Relaxed point defects in Sm2RhSi (Amm2)

Each is one defect in a periodic cell, named by the atoms that it adds and removes. Nearby atoms may have rearranged, and its site needn't be the most stable one. Unless it was free, the lattice is the bulk crystal's, which may come from another functional.

One Sm vacancy (Rh12Si12Sm23), relaxed in r2SCAN:
47
Lattice="0 0 10.6349 -8.2099 -6.3137 5.3174 16.4198 0 -21.2698" pbc="T T T"
Sm 14.319 0 -18.283
Sm 12.347 -2.075 -15.902
Si 14.444 0 -15.183
Si 10.262 -4.204 -14.933
Rh 8.139 -4.097 -13.723
Rh 12.362 0 -13.668
Rh 16.407 0 -13.607
Sm 10.262 -1.972 -12.951
Sm 8.285 -4.263 -10.705
Sm 8.207 0 -10.611
Sm 12.317 0 -10.611
Si 6.214 -2.138 -9.802
Si 10.262 -2.136 -9.831
Rh 8.239 -2.135 -8.354
Rh 12.286 -2.135 -8.354
Sm 6.213 -4.242 -7.618
Sm 6.206 0 -7.649
Sm 10.262 0 -7.638
Sm 10.262 -4.193 -7.55
Sm 4.03 -2.051 -5.387
Sm 8.178 -2.075 -5.267
Si 10.262 0 -4.553
Si 2.052 -4.177 -4.514
Si 6.101 -4.175 -4.484
Si 6.08 0 -4.548
Rh 0.029 -4.179 -3.037
Rh 4.076 -4.179 -3.037
Rh 4.118 0 -2.972
Rh 8.163 0 -3.033
Sm 6.102 -2.072 -2.301
Sm 2.052 -2.121 -2.232
Sm -0.032 -4.238 0.051
Sm 4.137 -4.238 0.051
Sm 0.046 0 0.208
Sm 4.059 0 0.208
Si 2.052 -2.109 1.019
Rh -0.071 -2.216 2.229
Rh 4.176 -2.216 2.229
Sm 2.052 -4.342 3.002
Sm -2.108 -4.242 3.017
Sm 0.075 -2.051 5.248
Si -1.996 -4.175 6.151
Si 2.052 0 6.342
Rh -4.034 -4.097 7.547
Sm -1.997 -2.072 8.334
Sm -4.18 -4.263 10.565
Si -2.109 -2.138 11.468

One Rh vacancy (Rh11Si12Sm24), relaxed in r2SCAN:
47
Lattice="0 0 10.6349 -8.2099 -6.3137 5.3174 16.4198 0 -21.2698" pbc="T T T"
Sm 14.334 0 -18.268
Sm 12.302 -2.09 -15.935
Si 10.257 -4.212 -15.161
Si 14.31 0 -15.162
Rh 8.21 -4.244 -13.659
Rh 12.291 0 -13.637
Sm 10.243 -2.113 -12.959
Sm 8.21 -4.272 -10.586
Sm 12.297 0 -10.639
Si 10.245 -2.105 -9.838
Rh 8.21 -2.18 -8.369
Rh 12.308 -2.122 -8.379
Sm 6.163 0 -7.663
Sm 10.257 0 -7.663
Sm 6.082 -4.168 -7.644
Sm 10.338 -4.168 -7.644
Sm 4.117 -2.09 -5.3
Sm 8.21 -2.128 -5.342
Si 2.036 -4.208 -4.521
Si 6.162 -4.212 -4.526
Si 6.183 0 -4.517
Si 10.237 0 -4.517
Rh 4.098 -4.192 -3.062
Rh 0 -4.134 -3.052
Rh 4.129 0 -3.002
Rh 8.21 0 -3.022
Sm 2.128 -2.146 -2.327
Sm 6.177 -2.113 -2.324
Sm 0 -4.185 -0.025
Sm 4.093 -4.224 0.017
Sm 4.123 0 -0.004
Sm 8.21 0 -0.014
Sm 0 0 0.131
Si 2.047 -2.101 0.792
Si 6.174 -2.105 0.797
Rh 0 -2.07 2.294
Rh 4.112 -2.122 2.256
Sm -2.033 -4.201 2.993
Sm 2.033 -4.201 2.993
Sm 2.086 0 3.002
Sm 0 -2.041 5.366
Si -2.036 -4.208 6.114
Si 2.11 0 6.108
Rh -4.098 -4.192 7.573
Sm -2.128 -2.146 8.308
Sm -4.093 -4.224 10.652
Si -2.047 -2.101 11.426

One Si vacancy (Rh12Si11Sm24), relaxed in r2SCAN:
47
Lattice="0 0 10.6349 -8.2099 -6.3137 5.3174 16.4198 0 -21.2698" pbc="T T T"
Sm 14.362 0 -18.28
Sm 12.295 -2.118 -15.953
Si 10.262 -4.218 -15.175
Si 14.313 0 -15.141
Rh 12.277 0 -13.67
Rh 16.398 0 -13.681
Rh 8.214 -4.237 -13.649
Sm 10.262 -2.143 -12.956
Sm 8.171 -4.239 -10.6
Sm 8.22 0 -10.615
Sm 12.305 0 -10.615
Sm 16.418 0 -10.637
Si 10.262 -2.161 -9.824
Rh 8.215 -2.112 -8.383
Rh 12.31 -2.112 -8.383
Sm 10.262 -4.29 -7.672
Sm 10.262 0 -7.66
Sm 6.156 -4.226 -7.642
Sm 6.162 0 -7.645
Sm 4.144 -2.075 -5.282
Sm 8.23 -2.118 -5.318
Si 2.052 -4.153 -4.507
Si 6.167 -4.198 -4.504
Si 6.212 0 -4.506
Si 10.262 0 -4.525
Rh 0.005 -4.202 -3.065
Rh 4.1 -4.202 -3.065
Rh 4.127 0 -3.046
Rh 8.248 0 -3.035
Sm 2.052 -2.024 -2.354
Sm 6.158 -2.087 -2.324
Sm 0.02 -4.195 0
Sm 4.085 -4.195 0
Sm 4.107 0 -0.002
Si 2.052 -2.096 0.777
Si 6.148 -2.116 0.814
Rh 0.004 -2.077 2.303
Rh 4.101 -2.077 2.303
Sm 2.052 0 2.898
Sm -2.051 -4.226 2.993
Sm 2.052 -4.171 2.997
Sm -0.039 -2.075 5.353
Si -2.062 -4.198 6.131
Rh -4.109 -4.237 7.621
Sm -2.054 -2.087 8.311
Sm -4.066 -4.239 10.67
Si -2.043 -2.116 11.448
